Relaxed structures from a DFT study of C2H4 adsorbed on Mo(110) precovered with 8.0 O per nm²

They can include metastable forms and reference structures, such as a clean host or a free molecule. Learned potentials proposed many of the starting structures, and made any amorphous part.

A slab (C2H4Mo64O9), relaxed in rev-vdW-DF2 with the first 32 atoms held:
79
Lattice="10.9074 0 0 -3.6358 10.2836 0 0 0 22.5" pbc="T T F"
Mo 0 0 6
Mo 2.727 0 6
Mo 5.454 0 6
Mo 8.181 0 6
Mo -0.909 2.571 6
Mo 1.818 2.571 6
Mo 4.545 2.571 6
Mo 7.272 2.571 6
Mo -1.818 5.142 6
Mo 0.909 5.142 6
Mo 3.636 5.142 6
Mo 6.363 5.142 6
Mo -2.727 7.713 6
Mo 0 7.713 6
Mo 2.727 7.713 6
Mo 5.454 7.713 6
Mo 0.909 1.285 8.226
Mo 3.636 1.285 8.226
Mo 6.363 1.285 8.226
Mo 9.089 1.285 8.226
Mo 0 3.856 8.226
Mo 2.727 3.856 8.226
Mo 5.454 3.856 8.226
Mo 8.181 3.856 8.226
Mo -0.909 6.427 8.226
Mo 1.818 6.427 8.226
Mo 4.545 6.427 8.226
Mo 7.272 6.427 8.226
Mo -1.818 8.998 8.226
Mo 0.909 8.998 8.226
Mo 3.636 8.998 8.226
Mo 6.363 8.998 8.226
Mo 0.012 0 10.441
Mo 5.427 0.016 10.417
Mo 8.165 0 10.429
Mo 4.555 2.555 10.448
Mo 9.038 5.149 10.445
Mo 2.739 7.721 10.443
Mo 2.737 0.001 10.453
Mo 1.821 2.58 10.499
Mo 7.252 2.572 10.504
Mo 9.977 2.58 10.496
Mo 0.887 5.157 10.49
Mo 3.649 5.151 10.453
Mo 6.345 5.154 10.47
Mo -0.014 7.729 10.491
Mo 5.459 7.724 10.501
Mo -2.737 7.754 10.463
Mo 3.541 9.058 12.568
Mo 0.924 1.295 12.666
Mo 3.719 1.294 12.721
Mo 6.421 1.284 12.685
Mo 9.149 1.319 12.658
Mo 2.66 3.823 12.656
Mo 8.063 3.946 12.723
Mo -0.195 3.988 12.713
Mo 5.332 3.965 12.734
Mo -0.99 6.418 12.662
Mo 1.825 6.35 12.684
Mo 4.402 6.422 12.748
Mo 7.317 6.434 12.656
Mo 0.921 8.952 12.668
Mo 6.256 9.07 12.684
Mo -1.914 9.183 12.802
O -0.4 2.281 13.845
O 7.805 2.258 13.842
O 0.372 7.3 13.807
O 4.835 8.133 13.828
O 7.669 8.103 13.85
O 2.312 2.221 13.852
O 5.109 2.221 13.893
O 1.354 4.758 13.869
O -0.395 9.912 13.878
C 6.665 4.956 14.545
C 5.174 5.046 14.647
H 7.134 5.937 14.803
H 4.815 6.061 14.934
H 7.149 4.199 15.18
H 4.666 4.318 15.292

A slab (C2H4Mo64O9), relaxed in rev-vdW-DF2 with the first 32 atoms held:
79
Lattice="10.9074 0 0 -3.6358 10.2836 0 0 0 22.5" pbc="T T F"
Mo 0 0 6
Mo 2.727 0 6
Mo 5.454 0 6
Mo 8.181 0 6
Mo -0.909 2.571 6
Mo 1.818 2.571 6
Mo 4.545 2.571 6
Mo 7.272 2.571 6
Mo -1.818 5.142 6
Mo 0.909 5.142 6
Mo 3.636 5.142 6
Mo 6.363 5.142 6
Mo -2.727 7.713 6
Mo 0 7.713 6
Mo 2.727 7.713 6
Mo 5.454 7.713 6
Mo 0.909 1.285 8.226
Mo 3.636 1.285 8.226
Mo 6.363 1.285 8.226
Mo 9.089 1.285 8.226
Mo 0 3.856 8.226
Mo 2.727 3.856 8.226
Mo 5.454 3.856 8.226
Mo 8.181 3.856 8.226
Mo -0.909 6.427 8.226
Mo 1.818 6.427 8.226
Mo 4.545 6.427 8.226
Mo 7.272 6.427 8.226
Mo -1.818 8.998 8.226
Mo 0.909 8.998 8.226
Mo 3.636 8.998 8.226
Mo 6.363 8.998 8.226
Mo 5.46 0.007 10.435
Mo 0.911 5.14 10.447
Mo 6.357 5.147 10.416
Mo -0.012 7.726 10.434
Mo -3.63 10.272 10.424
Mo -0.896 10.277 10.44
Mo 4.547 10.281 10.431
Mo 1.827 2.548 10.474
Mo 4.533 2.568 10.49
Mo 7.266 2.569 10.485
Mo 9.993 2.568 10.515
Mo 3.617 5.133 10.489
Mo 9.083 5.151 10.498
Mo -2.732 7.735 10.476
Mo 2.708 7.725 10.523
Mo 5.456 7.717 10.49
Mo -0.865 6.355 12.64
Mo 1.007 1.248 12.667
Mo 3.72 1.27 12.71
Mo 6.483 1.259 12.678
Mo 9.209 1.254 12.687
Mo 0.017 3.882 12.676
Mo 5.492 3.884 12.65
Mo 8.056 3.94 12.708
Mo 4.621 6.317 12.69
Mo 7.193 6.404 12.668
Mo 1.742 6.487 12.701
Mo -1.854 9.028 12.688
Mo 3.576 9.035 12.684
Mo 6.281 9.047 12.694
Mo 0.787 9.064 12.743
Mo 2.597 3.908 12.797
O -0.312 2.235 13.832
O 7.85 2.219 13.845
O 5.138 2.348 13.827
O 7.693 7.922 13.82
O 4.927 8.052 13.83
O 2.357 2.256 13.884
O -1.359 4.834 13.858
O 3.131 5.501 13.87
O 2.192 8.083 13.851
C -0.448 8.889 14.689
C 0.422 10.055 14.756
H -1.514 9.122 14.898
H 3.559 0.717 15.011
H -0.147 7.973 15.209
H 1.39 9.967 15.258

A slab (C2H4Mo64O9), relaxed in rev-vdW-DF2 with the first 32 atoms held:
79
Lattice="10.9074 0 0 -3.6358 10.2836 0 0 0 22.5" pbc="T T F"
Mo 0 0 6
Mo 2.727 0 6
Mo 5.454 0 6
Mo 8.181 0 6
Mo -0.909 2.571 6
Mo 1.818 2.571 6
Mo 4.545 2.571 6
Mo 7.272 2.571 6
Mo -1.818 5.142 6
Mo 0.909 5.142 6
Mo 3.636 5.142 6
Mo 6.363 5.142 6
Mo -2.727 7.713 6
Mo 0 7.713 6
Mo 2.727 7.713 6
Mo 5.454 7.713 6
Mo 0.909 1.285 8.226
Mo 3.636 1.285 8.226
Mo 6.363 1.285 8.226
Mo 9.089 1.285 8.226
Mo 0 3.856 8.226
Mo 2.727 3.856 8.226
Mo 5.454 3.856 8.226
Mo 8.181 3.856 8.226
Mo -0.909 6.427 8.226
Mo 1.818 6.427 8.226
Mo 4.545 6.427 8.226
Mo 7.272 6.427 8.226
Mo -1.818 8.998 8.226
Mo 0.909 8.998 8.226
Mo 3.636 8.998 8.226
Mo 6.363 8.998 8.226
Mo 5.459 0.001 10.44
Mo 6.337 5.148 10.402
Mo -0.016 7.72 10.445
Mo -3.622 10.278 10.426
Mo -0.903 10.281 10.449
Mo 4.555 10.276 10.434
Mo 1.826 2.554 10.475
Mo 4.528 2.569 10.482
Mo 7.263 2.567 10.481
Mo 9.988 2.571 10.512
Mo 0.91 5.142 10.451
Mo 3.61 5.139 10.489
Mo 9.08 5.154 10.491
Mo -2.734 7.732 10.461
Mo 2.703 7.729 10.534
Mo 5.454 7.721 10.487
Mo 5.458 3.897 12.627
Mo 7.199 6.364 12.63
Mo 9.213 1.244 12.694
Mo 0.996 1.256 12.678
Mo 3.714 1.29 12.704
Mo 6.476 1.265 12.675
Mo 0.011 3.893 12.662
Mo 8.034 3.932 12.694
Mo -0.917 6.393 12.675
Mo 4.61 6.353 12.693
Mo 1.731 6.489 12.703
Mo -1.83 9.032 12.691
Mo 3.576 9.039 12.703
Mo 6.27 9.061 12.685
Mo 2.577 3.915 12.813
Mo 0.794 9.086 12.75
O -0.333 2.238 13.832
O 7.847 2.225 13.839
O 5.146 2.371 13.817
O -1.362 4.786 13.842
O -2.504 7.365 13.787
O 2.345 2.262 13.893
O 3.132 5.507 13.872
O 2.191 8.101 13.858
O 4.992 8.07 13.851
C -0.418 9.023 14.708
C 0.479 10.149 14.766
H -1.488 9.289 14.878
H 3.659 0.837 15.003
H -0.164 8.085 15.213
H 1.454 10.039 15.248

A slab (C2H4Mo64O9), relaxed in rev-vdW-DF2 with the first 32 atoms held:
79
Lattice="10.9074 0 0 -3.6358 10.2836 0 0 0 22.5" pbc="T T F"
Mo 0 0 6
Mo 2.727 0 6
Mo 5.454 0 6
Mo 8.181 0 6
Mo -0.909 2.571 6
Mo 1.818 2.571 6
Mo 4.545 2.571 6
Mo 7.272 2.571 6
Mo -1.818 5.142 6
Mo 0.909 5.142 6
Mo 3.636 5.142 6
Mo 6.363 5.142 6
Mo -2.727 7.713 6
Mo 0 7.713 6
Mo 2.727 7.713 6
Mo 5.454 7.713 6
Mo 0.909 1.285 8.226
Mo 3.636 1.285 8.226
Mo 6.363 1.285 8.226
Mo 9.089 1.285 8.226
Mo 0 3.856 8.226
Mo 2.727 3.856 8.226
Mo 5.454 3.856 8.226
Mo 8.181 3.856 8.226
Mo -0.909 6.427 8.226
Mo 1.818 6.427 8.226
Mo 4.545 6.427 8.226
Mo 7.272 6.427 8.226
Mo -1.818 8.998 8.226
Mo 0.909 8.998 8.226
Mo 3.636 8.998 8.226
Mo 6.363 8.998 8.226
Mo 2.699 0.013 10.384
Mo 5.444 0 10.424
Mo 6.329 5.132 10.45
Mo -0.021 7.746 10.426
Mo -3.617 10.279 10.422
Mo 4.559 10.269 10.431
Mo 1.824 2.552 10.468
Mo 4.523 2.558 10.495
Mo 7.264 2.563 10.491
Mo 9.987 2.577 10.513
Mo 0.909 5.147 10.45
Mo 3.63 5.132 10.517
Mo -1.823 5.159 10.498
Mo 2.742 7.704 10.518
Mo 5.451 7.72 10.502
Mo 8.171 7.723 10.463
Mo 7.227 6.424 12.611
Mo -1.828 9.016 12.634
Mo 0.794 9.085 12.554
Mo 1.017 1.245 12.67
Mo 9.221 1.236 12.686
Mo 3.752 1.321 12.661
Mo 6.471 1.293 12.658
Mo -0.007 3.879 12.661
Mo -0.916 6.383 12.691
Mo 1.657 6.537 12.677
Mo 3.557 9.047 12.681
Mo 6.243 9.048 12.697
Mo 2.593 3.941 12.793
Mo 8.039 3.914 12.759
Mo 5.512 3.973 12.809
Mo 4.544 6.332 12.801
O -0.311 2.226 13.832
O -2.435 7.482 13.796
O 2.082 8.21 13.817
O 7.891 2.143 13.868
O 5.129 2.223 13.869
O 2.385 2.262 13.851
O -1.315 4.777 13.879
O 2.914 5.575 13.895
O 4.916 8.124 13.886
C 6.77 4.646 14.715
C 5.351 5.04 14.759
H 7.463 5.48 14.921
H 5.163 6.084 15.064
H 7.052 3.768 15.307
H 4.656 4.375 15.287

A slab (C2H4Mo64O9), relaxed in rev-vdW-DF2 with the first 32 atoms held:
79
Lattice="10.9074 0 0 -3.6358 10.2836 0 0 0 22.5" pbc="T T F"
Mo 0 0 6
Mo 2.727 0 6
Mo 5.454 0 6
Mo 8.181 0 6
Mo -0.909 2.571 6
Mo 1.818 2.571 6
Mo 4.545 2.571 6
Mo 7.272 2.571 6
Mo -1.818 5.142 6
Mo 0.909 5.142 6
Mo 3.636 5.142 6
Mo 6.363 5.142 6
Mo -2.727 7.713 6
Mo 0 7.713 6
Mo 2.727 7.713 6
Mo 5.454 7.713 6
Mo 0.909 1.285 8.226
Mo 3.636 1.285 8.226
Mo 6.363 1.285 8.226
Mo 9.089 1.285 8.226
Mo 0 3.856 8.226
Mo 2.727 3.856 8.226
Mo 5.454 3.856 8.226
Mo 8.181 3.856 8.226
Mo -0.909 6.427 8.226
Mo 1.818 6.427 8.226
Mo 4.545 6.427 8.226
Mo 7.272 6.427 8.226
Mo -1.818 8.998 8.226
Mo 0.909 8.998 8.226
Mo 3.636 8.998 8.226
Mo 6.363 8.998 8.226
Mo 2.701 0.015 10.382
Mo 5.444 -0.001 10.423
Mo 6.33 5.135 10.449
Mo -0.021 7.746 10.425
Mo -3.618 10.28 10.422
Mo 4.559 10.269 10.431
Mo 1.824 2.552 10.468
Mo 4.524 2.559 10.494
Mo 7.264 2.562 10.489
Mo 9.986 2.577 10.513
Mo 0.908 5.146 10.45
Mo 3.63 5.132 10.517
Mo 9.082 5.159 10.499
Mo 2.742 7.704 10.518
Mo 5.452 7.719 10.504
Mo 8.172 7.727 10.463
Mo 7.223 6.415 12.621
Mo -1.829 9.014 12.631
Mo 0.794 9.086 12.553
Mo 1.015 1.244 12.669
Mo 9.218 1.237 12.687
Mo 3.75 1.321 12.66
Mo 6.47 1.293 12.658
Mo -0.008 3.878 12.661
Mo -0.916 6.385 12.69
Mo 1.655 6.538 12.676
Mo 3.556 9.048 12.682
Mo 6.241 9.045 12.696
Mo 2.59 3.938 12.793
Mo 8.04 3.916 12.754
Mo 5.505 3.969 12.799
Mo 4.537 6.33 12.802
O -0.313 2.225 13.833
O -2.424 7.484 13.797
O 2.08 8.21 13.817
O 7.887 2.149 13.868
O 5.129 2.224 13.867
O 2.384 2.26 13.851
O -1.315 4.776 13.878
O 2.908 5.573 13.897
O 4.914 8.123 13.887
C 6.789 4.715 14.678
C 5.352 5.038 14.745
H 7.432 5.592 14.876
H 5.126 6.071 15.06
H 7.136 3.869 15.284
H 4.693 4.344 15.283

A slab (Mo64O9), relaxed in rev-vdW-DF2 with the first 32 atoms held:
73
Lattice="10.9074 0 0 -3.6358 10.2836 0 0 0 22.5" pbc="T T F"
Mo 0 0 6
Mo 2.727 0 6
Mo 5.454 0 6
Mo 8.181 0 6
Mo -0.909 2.571 6
Mo 1.818 2.571 6
Mo 4.545 2.571 6
Mo 7.272 2.571 6
Mo -1.818 5.142 6
Mo 0.909 5.142 6
Mo 3.636 5.142 6
Mo 6.363 5.142 6
Mo -2.727 7.713 6
Mo 0 7.713 6
Mo 2.727 7.713 6
Mo 5.454 7.713 6
Mo 0.909 1.285 8.226
Mo 3.636 1.285 8.226
Mo 6.363 1.285 8.226
Mo 9.089 1.285 8.226
Mo 0 3.856 8.226
Mo 2.727 3.856 8.226
Mo 5.454 3.856 8.226
Mo 8.181 3.856 8.226
Mo -0.909 6.427 8.226
Mo 1.818 6.427 8.226
Mo 4.545 6.427 8.226
Mo 7.272 6.427 8.226
Mo -1.818 8.998 8.226
Mo 0.909 8.998 8.226
Mo 3.636 8.998 8.226
Mo 6.363 8.998 8.226
Mo 5.434 0.018 10.423
Mo 3.639 5.149 10.43
Mo 9.045 5.154 10.437
Mo 2.73 7.723 10.442
Mo 4.53 10.281 10.441
Mo 7.272 10.277 10.449
Mo 2.74 0.004 10.467
Mo 1.82 2.577 10.5
Mo 4.558 2.571 10.47
Mo 7.262 2.567 10.498
Mo 9.987 2.573 10.492
Mo 6.346 5.147 10.461
Mo 0.894 5.16 10.496
Mo -0.014 7.733 10.497
Mo 5.452 7.716 10.487
Mo 8.159 7.74 10.494
Mo 3.549 9.048 12.571
Mo 0.928 1.303 12.673
Mo 3.695 1.261 12.727
Mo 6.434 1.264 12.703
Mo 9.154 1.318 12.672
Mo 2.709 3.844 12.674
Mo 5.299 3.906 12.657
Mo 8.095 3.949 12.696
Mo -0.195 4.002 12.704
Mo -0.984 6.422 12.677
Mo 1.834 6.356 12.672
Mo 4.479 6.428 12.677
Mo 7.311 6.417 12.665
Mo 0.927 8.949 12.681
Mo 6.284 9.079 12.702
Mo -1.913 9.185 12.795
O 2.314 2.229 13.849
O -0.401 2.284 13.844
O 7.778 2.337 13.828
O 1.359 4.758 13.85
O 0.393 7.295 13.812
O 7.695 8.03 13.841
O 4.873 8.067 13.798
O 5.106 2.268 13.855
O -0.395 9.889 13.902
